Relaxed structures: amorphous Hf50Y25Al17Si8 oxide

A learned potential made each cell by melting and quenching, and DFT then relaxed it at 0 K.

A cell of the glass, with its volume free (Al6Hf18O63Si3Y8), relaxed in r2SCAN+rVV10:
98
Lattice="10.7422 0 0 0 10.7422 0 0 0 10.7422" pbc="T T T"
O 4.056 3.261 0.057
O 7.343 0.765 0.265
O 0.224 2.32 0.387
Hf 2.103 3.039 0.445
Y 7.997 4.88 0.41
O 5.847 9.054 0.496
Si 2.165 10.579 0.48
O 10.259 5.553 0.577
O 8.835 9.37 0.57
O 3.347 9.484 0.599
Al 6.504 2.128 1.032
O 8.051 6.973 0.994
Y 9.469 0.743 1.147
O 2.76 1.199 1.14
O 5.798 5.425 1.139
Hf 1.237 6.332 1.207
O 0.834 10.182 1.411
O 3.347 6.304 1.587
O 7.913 2.977 1.801
O 5.299 1.637 2.088
O 10.64 7.787 2.323
Hf 8.165 8.399 2.37
O 2.471 3.258 2.498
Y 4.988 9.577 2.557
Al 3.678 1.775 2.691
Hf 4.896 6.241 2.839
Si 0.332 9.342 2.769
O 9.626 10.054 3.01
O 7.137 10.119 3.086
O 6.368 7.643 3.19
O 1.256 5.839 3.257
O 3.482 0.126 3.38
O 9.572 4.92 3.553
O 3.925 7.854 3.642
Hf 8.195 3.638 3.687
Al 2.188 4.435 3.784
O 6.524 4.999 3.816
Al 10.353 6.494 3.88
O 8.733 7.34 4.003
O 1.309 9.329 3.991
O 9.183 1.837 4.099
O 3.83 5.041 4.155
O 4.054 2.253 4.474
Hf 7.995 0.165 4.743
Al 3.426 0.627 5.041
O 6.796 2.619 4.99
Hf 7.042 6.807 5.082
Hf 5.088 3.863 5.226
Y 2.394 7.953 5.171
O 1.502 3.878 5.294
O 0.214 7.133 5.43
O 6.238 0.054 5.672
Y 0.041 2.1 5.743
O 9.037 9.607 5.744
O 1.929 1.038 5.8
O 8.64 4.005 6.043
O 3.542 9.797 5.995
O 6.017 5.409 6.219
O 6.003 8.061 6.247
Si 7.65 2.751 6.384
O 8.443 6.655 6.63
O 8.575 1.486 6.727
O 3.896 3.599 6.806
Hf 9.863 8.221 6.852
Hf 2.106 4.313 7.179
O 2.519 6.259 7.196
Hf 5.321 9.898 7.151
O 1.094 8.876 7.355
O 0.159 3.712 7.469
O 0.343 0.947 7.592
O 6.626 2.941 7.595
Hf 2.165 10.719 7.644
O 4.053 0.805 7.761
Hf 9.335 5.116 7.764
Y 6.172 6.542 8.077
O 10.653 6.577 8.271
O 6.596 0.263 8.526
O 8.69 8.694 8.618
O 3.315 9.166 8.599
Y 4.642 2.733 8.729
Hf 2.031 7.545 8.695
O 5.813 8.632 8.827
O 2.12 2.964 8.927
O 4.983 4.955 8.894
Hf 7.739 1.839 9.086
Hf 0.082 2.206 9.058
O 9.089 3.433 9.088
O 8.045 5.841 9.155
O 9.387 0.841 9.635
O 1.663 0.264 9.732
O 3.79 7.096 9.763
Hf 7.321 9.657 9.909
Al 4.419 8.736 10.077
O 6.573 3.024 10.245
Y 9.622 7.478 10.237
O 1.099 7.743 10.483
O 2.064 4.992 10.655
Hf 4.206 5.29 10.684

A cell of the glass, with its volume free (Al6Hf18O66Si3Y10), relaxed in r2SCAN+rVV10:
103
Lattice="10.9402 0 0 0 10.9402 0 0 0 10.9402" pbc="T T T"
O 4.834 2.376 0.011
O 0.589 0.706 0.073
Y 3.661 0.437 0.174
O 8.74 7.053 0.252
O 0.009 4.958 0.497
O 1.862 7.111 0.627
Hf 3.498 3.726 0.669
Al 0.931 2.254 0.817
Y 8.981 4.297 1.012
O 9.288 10.625 1.005
O 6.917 9.219 1.129
O 7.955 2.306 1.188
O 2.296 9.602 1.237
O 2.578 1.997 1.33
O 5.198 4.606 1.347
Hf 0.263 9.799 1.457
O 6.729 6.532 1.776
O 4.698 10.654 1.85
O 10.592 2.608 1.983
Hf 8.276 7.923 1.98
O 2.388 4.667 2.082
O 10.327 8.144 2.097
Y 0.525 6.242 2.243
Hf 8.757 0.92 2.562
Si 5.818 5.452 2.56
Al 6.239 10.087 2.594
O 6.791 0.78 3.014
O 9.687 4.967 2.982
O 10.762 0.023 3.108
O 4.558 6.116 3.342
O 8.119 9.689 3.26
Y 3.305 9.802 3.311
O 6.831 4.569 3.455
O 5.41 8.915 3.672
O 8.722 2.34 3.991
O 8.501 7.218 4.011
Hf 10.539 3.27 4.073
Hf 2.971 4.675 4.09
O 1.583 6.314 4.107
O 1.2 8.894 4.103
O 4.291 3.207 4.285
Y 6.393 2.467 4.372
Al 4.926 7.428 4.49
O 2.471 0.415 4.58
O 1.549 3.41 4.649
Al 8.514 8.827 4.724
Hf 8.021 5.396 4.948
O 3.347 8.073 4.942
Si 1.749 7.64 5.033
Hf 0.585 10.72 5.023
O 10.751 1.577 5.428
O 6.161 6.59 5.386
O 9.856 4.578 5.51
O 9.82 9.621 5.621
O 5.358 1.273 5.825
Y 3.226 2.004 5.921
O 3.352 5.421 5.941
O 7.22 3.773 6.036
O 7.441 8.809 6.115
O 0.975 7.314 6.425
O 1.896 9.825 6.754
O 7.902 0.688 7.027
O 8.044 6.087 6.956
Y 9.753 2.083 7.349
Y 10.317 5.845 7.328
Hf 6.369 7.453 7.26
O 4.353 7.639 7.313
Hf 8.689 9.825 7.377
Hf 5.942 0.803 7.638
O 3.906 0.57 7.754
Hf 3.521 5.741 7.827
Hf 3.601 9.562 7.755
O 0.951 2.231 7.884
O 3.358 3.414 7.894
Hf 7.298 4.34 7.973
O 9.539 8.057 7.973
O 5.829 9.604 7.983
O 10.372 10.791 8.078
O 9.267 4.056 8.191
O 1.419 4.906 8.222
O 5.576 5.541 8.188
Y 0.738 8.722 8.268
O 6.37 2.582 8.438
Si 1.877 3.322 8.539
O 2.432 7.309 9.026
O 6.925 7.496 9.253
O 10.766 6.666 9.371
O 8.343 9.649 9.515
O 8.726 1.709 9.599
O 2.801 9.759 9.574
Al 9.449 7.88 9.82
O 5.985 0.326 9.961
Hf 9.817 0.159 10.054
O 3.566 5.195 10.13
Hf 6.37 9.275 10.132
O 1.721 3.321 10.242
O 7.231 4.307 10.239
Hf 1.36 5.726 10.194
O 10.757 9.112 10.367
Hf 6.805 2.247 10.463
Y 5.724 6.041 10.492
O 4.678 8.151 10.673
Al 2.882 8.299 10.693

A cell of the glass, with its volume free (Al7Hf18O66Si3Y9), relaxed in r2SCAN+rVV10:
103
Lattice="10.8812 0 0 0 10.8812 0 0 0 10.8812" pbc="T T T"
O 0.41 7.622 0
Hf 9.859 3.15 0.179
O 10.181 5.259 0.277
Y 2.846 1.633 0.493
O 5.767 5.535 0.551
Hf 3.905 4.937 0.684
O 8 6.95 0.732
Al 6.455 0.946 0.841
Hf 4.042 9.152 0.779
O 1.948 9.71 0.782
O 4.738 0.301 0.912
Al 7.611 8.871 0.904
O 9.169 1.398 0.957
O 0.804 2.821 1.032
O 5.876 8.472 1.056
O 3.499 7.203 1.155
O 1.908 5.219 1.274
Hf 9.957 6.972 1.496
O 7.281 10.511 1.758
O 3.673 3.15 1.864
O 8.925 3.59 2.007
O 9.083 8.695 1.981
O 6.321 2.091 2.178
Al 2.239 6.613 2.404
Y 5.776 6.819 2.514
O 2.138 1.172 2.625
O 0.721 7.515 2.638
Hf 1.44 10.28 2.841
Hf 1.686 3.34 2.886
O 4.295 5.213 2.874
O 3.707 9.634 2.898
Hf 9.415 1.736 3.035
O 10.402 10.826 2.986
O 6.817 4.884 3.087
Si 8.384 4.551 3.178
O 9.333 5.887 3.194
Hf 5.2 3.374 3.278
Y 5.584 10.822 3.26
O 3.393 7.213 3.633
O 6.94 8.406 3.736
O 0.098 2.65 3.785
O 1.604 5.289 3.77
Hf 8.801 9.548 3.838
O 8.389 0.643 4.455
O 5.057 1.665 4.472
O 3.103 3.406 4.486
O 8.575 3.565 4.45
O 10.282 8.681 4.69
O 1.818 9.836 4.726
Y 10.87 6.566 4.751
Hf 3.346 5.587 4.949
Hf 3.448 8.716 4.923
O 5.248 9.782 5.227
O 5.208 4.275 5.256
O 4.962 7.11 5.533
Al 6.482 8.298 5.506
O 1.928 7.142 5.641
O 7.896 9.556 5.867
Hf 4.148 2.5 6.074
Al 8.946 3.637 6.148
O 7.351 6.895 6.249
Al 8.457 0.463 6.383
O 9.437 2.029 6.62
O 10.067 4.975 6.559
Y 0.76 9.029 6.605
Hf 6.058 5.463 6.727
Al 5.646 10.548 6.81
O 9.975 7.57 6.872
O 6.845 0.945 6.978
O 2.425 2.954 7.037
O 7.522 4.105 7.04
O 3.13 8.982 6.971
O 1.242 0.177 7.145
O 3.761 5.54 7.094
O 4.228 0.668 7.165
O 5.941 8.947 7.528
O 5.021 3.347 7.744
Si 10.041 6.184 7.702
Y 0.533 2.055 7.891
Y 8.1 8.486 7.94
O 9.14 10.545 7.948
Y 4.166 7.559 8.306
Hf 2.814 10.592 8.322
O 0.605 6.265 8.386
Y 6.928 2.57 8.542
Hf 3.198 4.104 8.523
O 6.005 6.198 8.669
O 8.807 6.329 8.753
O 1.403 9.099 8.989
O 1.218 3.868 9.298
O 2.144 1.188 9.416
O 9.758 2.032 9.372
O 3.107 5.843 9.733
O 3.939 9.329 9.655
Hf 8.97 0.2 9.981
O 7.029 1.052 10.095
O 7.91 3.869 10.131
O 8 9.249 10.094
O 3.954 3.373 10.246
Hf 1.061 5.654 10.202
Hf 7.349 5.722 10.159
Si 0.859 9.16 10.502
O 10.565 10.199 10.684

A cell of the glass, with its volume free (Al5Hf18O63Si3Y9), relaxed in r2SCAN+rVV10:
98
Lattice="10.7311 0 0 0 10.7311 0 0 0 10.7311" pbc="T T T"
O 3.952 5.544 0.34
Hf 5.838 6.674 0.256
Y 3.477 9.48 0.313
Hf 1.817 1.993 0.416
O 6.47 4.757 0.693
O 8.675 3.237 1.032
O 9.316 5.709 0.986
Al 1.455 7.28 1.103
O 6.333 1.811 1.242
Hf 10.585 10.116 1.183
O 10.686 8.132 1.37
O 8.754 0.213 1.517
O 7.052 7.76 1.466
Hf 10.481 4.281 1.741
O 1.309 5.65 1.719
O 1.851 0.14 1.778
Y 6.677 10.093 1.818
O 2.612 3.123 1.894
O 2.686 8.027 2.088
Hf 6.897 3.451 2.202
O 0.139 2.324 2.328
O 4.959 6.791 2.336
O 4.418 9.863 2.426
Y 3.332 5.129 2.588
Y 9.323 7.15 2.773
Al 3.005 10.678 3.118
Al 6.517 6.971 3.209
O 7.509 5.541 3.337
O 10.413 10.059 3.303
O 5.217 3.751 3.501
Y 9.218 1.2 3.55
O 7.012 0.469 3.68
Hf 1.707 2.465 3.663
O 8.146 3.07 3.707
O 10.09 5.127 3.677
Hf 3.909 8.154 3.707
O 7.645 8.284 3.857
O 3.263 1.367 4.007
O 1.851 4.283 4.278
O 2.916 6.586 4.45
O 2.396 9.565 4.45
O 0.171 7.644 4.479
Al 0.587 9.344 4.612
O 5.494 7.172 4.735
O 0.273 1.689 4.831
O 5.108 9.692 4.943
Si 6.075 0.268 4.972
Si 5.336 3.352 5.08
Hf 8.474 4.64 5.064
Hf 0.917 5.883 5.144
O 5.521 1.741 5.405
Hf 6.949 8.383 5.819
O 4.032 3.944 5.875
O 6.63 3.964 5.85
O 7.706 6.438 6.075
O 9.104 2.899 6.244
O 0.385 10.111 6.213
O 7.087 10.557 6.195
O 9.961 5.5 6.268
Y 4.217 6.335 6.457
Hf 0.079 1.912 6.781
O 2.31 1.449 6.868
O 1.899 5.968 6.88
O 3.042 8.181 6.947
Hf 2.633 10.147 6.909
Y 7.256 2.025 7.298
O 5.691 7.959 7.292
O 8.333 8.625 7.476
Hf 3.314 3.073 7.575
Hf 8.816 6.586 7.74
O 1.038 3.374 7.798
O 9.607 0.92 8.025
O 5.061 2.404 8.018
O 10.563 7.586 8.065
O 4.295 10.355 8.073
Hf 10.058 9.634 8.167
O 4.058 5.143 8.367
Hf 1.766 7.463 8.367
O 1.454 9.625 8.43
Hf 5.877 9.434 8.701
O 6.998 0.462 8.933
O 9.666 5.108 8.902
Al 0.505 4.407 9.091
O 7.733 3.034 9.213
O 7.355 6.357 9.41
O 1.763 5.593 9.486
O 3.054 3.313 9.761
Si 3.261 4.95 9.763
O 4.879 7.976 9.868
O 9.555 9.69 10.047
Y 5.263 1.588 10.056
Y 8.768 1.304 10.23
Hf 8.211 4.68 10.284
O 2.018 7.955 10.317
O 3.259 0.849 10.416
O 0.232 0.923 10.614
O 0.444 3.566 10.622
O 5.583 10.167 10.677

A cell of the glass, with its volume free (Al7Hf18O64Si2Y9), relaxed in r2SCAN+rVV10:
100
Lattice="10.7944 0 0 0 10.7944 0 0 0 10.7944" pbc="T T T"
Y 1.558 8.197 0.117
O 5.555 5.734 0.173
Hf 4.6 10.067 0.177
O 8.74 0.535 0.278
O 6.62 2.904 0.386
Al 5.496 7.37 0.831
O 0.034 6.621 0.886
Hf 7.222 4.639 1.128
O 3.932 8.162 1.211
O 0.516 3.106 1.351
Y 1.57 4.983 1.435
O 3.695 0.418 1.504
O 3.023 3.097 1.63
Y 7.496 1.408 1.901
O 6.118 10.392 1.896
O 8.517 3.298 2.057
O 1.1 0.355 2.191
O 6.501 7.576 2.255
O 9.139 8.718 2.327
O 3.45 5.648 2.413
O 1.43 8.122 2.625
O 5.951 4.838 2.772
O 8.516 5.88 2.791
Hf 10.235 7.177 2.768
Hf 1.412 2.167 2.972
Hf 4.16 3.847 3.169
O 0.221 5.218 3.226
Hf 3.534 7.53 3.207
Hf 7.458 9.269 3.165
Hf 4.673 0.355 3.306
O 8.466 0.241 3.533
O 5.952 2.132 3.556
Hf 1.413 9.948 3.641
Hf 9.367 4.125 3.724
O 10.257 2.316 3.764
O 3.378 9.603 3.842
O 3.447 1.821 3.853
O 2.16 3.844 4.127
Hf 6.84 6.232 4.084
O 5.087 7.179 4.401
O 5.99 10.186 4.623
O 2.683 6.607 4.702
O 7.842 8.011 4.719
O 1.279 0.959 4.781
O 7.638 4.405 4.762
O 10.71 7.076 4.856
Hf 9.802 0.752 5.024
O 10.738 9.634 5.027
O 4.685 4.125 5.182
Hf 1.161 5.381 5.163
Hf 6.403 2.923 5.469
O 10.311 4.222 5.604
O 8.206 2.064 6.017
Y 2.846 2.324 6.03
Y 4.246 6.1 6.204
O 6.543 6.243 6.243
O 5.041 1.623 6.341
Al 8.116 8.643 6.348
O 8.511 10.374 6.281
Hf 0.281 8.239 6.59
Hf 5.749 10.481 6.623
O 2.118 4.306 6.796
O 1.573 6.73 6.808
O 10.487 1.537 6.946
O 4.065 9.65 7.074
O 9.327 7.836 7.314
Hf 9.883 3.53 7.437
O 6.703 8.788 7.399
O 6.368 4.032 7.499
Si 7.167 5.474 7.53
Al 8.512 0.912 7.618
O 8.749 5.167 7.567
O 1.143 9.773 7.656
O 2.416 1.111 7.939
O 6.832 0.605 8.093
Al 2.82 10.174 8.124
Al 0.557 0.65 8.274
O 3.924 5.989 8.346
Hf 1.822 5.606 8.473
O 8.627 2.489 8.655
O 9.643 10.755 8.712
O 7.111 6.499 8.819
O 0.163 4.429 8.899
Al 6.978 8.244 9.037
Y 6.072 2.421 9.106
O 0.737 7.216 9.065
Y 9.515 6.5 9.517
O 4.096 3.492 9.613
O 0.69 1.665 9.736
O 4.737 0.833 9.826
O 2.949 9.664 9.823
Al 4.225 5.207 9.912
O 8.456 8.722 9.896
Si 9.393 10.075 10.205
O 5.821 8.517 10.303
O 2.576 5.721 10.433
Y 2.81 1.899 10.478
O 8.707 4.848 10.646
Y 9.786 2.707 10.661
O 0 9.556 10.744

A cell of the glass, with its volume free (Al5Hf18O63Si3Y9), relaxed in r2SCAN+rVV10:
98
Lattice="10.7284 0 0 0 10.7284 0 0 0 10.7284" pbc="T T T"
Al 10.627 2.617 0.041
O 5.345 6.16 0.138
O 1.362 1.608 0.2
Hf 4.816 4.004 0.296
O 1.701 8.398 0.414
O 5.332 9.331 0.562
O 7.849 4.652 0.774
O 5.81 2.421 0.971
Y 7.691 9.598 1.127
O 1.181 5.239 1.296
Hf 4.843 7.705 1.549
O 3.769 0.781 1.587
O 10.181 3.334 1.57
Y 9.756 5.579 1.616
Al 2.208 1.487 1.708
Y 7.96 2.561 1.709
O 3.076 6.648 1.651
O 2.457 3.156 2.218
O 4.526 4.513 2.314
Al 2.718 4.985 2.302
O 6.835 7.942 2.326
Hf 1.696 8.224 2.55
O 0.547 9.748 2.478
O 6.757 0.831 2.627
O 3.602 8.946 2.701
O 10.716 7.106 2.91
O 1.033 1.286 2.979
Y 4.872 1.994 3.108
O 8.6 9.991 3.133
Hf 0.642 3.255 3.322
O 7.151 3.573 3.519
Hf 10.288 0.091 3.819
O 9.489 2.042 3.799
O 9.922 4.693 3.793
O 5.084 7.065 3.764
O 1.938 5.063 3.94
Si 6.652 7.616 3.896
Y 5.692 4.941 4.297
Hf 7.06 0.059 4.428
O 7.517 6.422 4.496
O 5.005 0.296 4.577
Hf 0.134 6.378 4.757
O 1.901 7.939 4.768
Y 4.067 9.018 4.8
O 6.492 8.849 4.929
O 1.571 2.777 5.082
O 4.361 3.421 5.05
Hf 8.54 3.549 5.072
O 7.21 1.776 5.619
O 9.741 7.762 5.728
O 8.737 10.522 5.671
O 0.511 10.594 5.656
Hf 2.721 4.341 5.895
O 9.601 5.101 6.144
O 6.949 4.395 6.156
O 1.292 5.871 6.347
O 9.738 2.388 6.452
O 3.815 6.245 6.546
Hf 0.941 1.587 6.611
Al 8.457 1.209 6.844
Y 7.949 6.454 6.783
Hf 9.956 9.331 6.937
O 3.528 9.354 6.977
O 2.983 1.293 7.24
Y 5.697 2.665 7.246
O 1.398 3.582 7.343
Hf 2.218 7.563 7.262
O 3.811 3.909 7.671
Hf 10.642 4.916 7.931
O 0.954 9.076 7.946
Si 3.736 10.704 7.91
O 9.114 0.066 8.131
O 5.238 0.526 8.232
O 7.582 2.05 8.177
O 6.289 6.599 8.199
O 9.109 7.984 8.294
Hf 4.497 5.762 8.461
O 0.86 1.348 8.583
O 8.761 5.305 8.64
O 0.982 6.436 8.589
O 3.253 7.245 8.997
Hf 2.318 2.86 9.064
O 5.869 4.237 9.271
Al 8.221 0.971 9.387
O 3.22 10.465 9.463
O 0.434 3.828 9.63
Hf 7.239 5.696 9.914
Si 9.322 7.944 9.92
O 3.982 2.333 10.017
O 3.085 4.754 10.04
Y 1.014 10.207 9.964
O 6.973 0.335 10.397
Hf 1.746 6.494 10.501
O 9.631 9.428 10.512
Hf 4.947 0.527 10.575
O 9.205 1.653 10.637
O 10.327 6.831 10.579
O 7.89 7.542 10.613
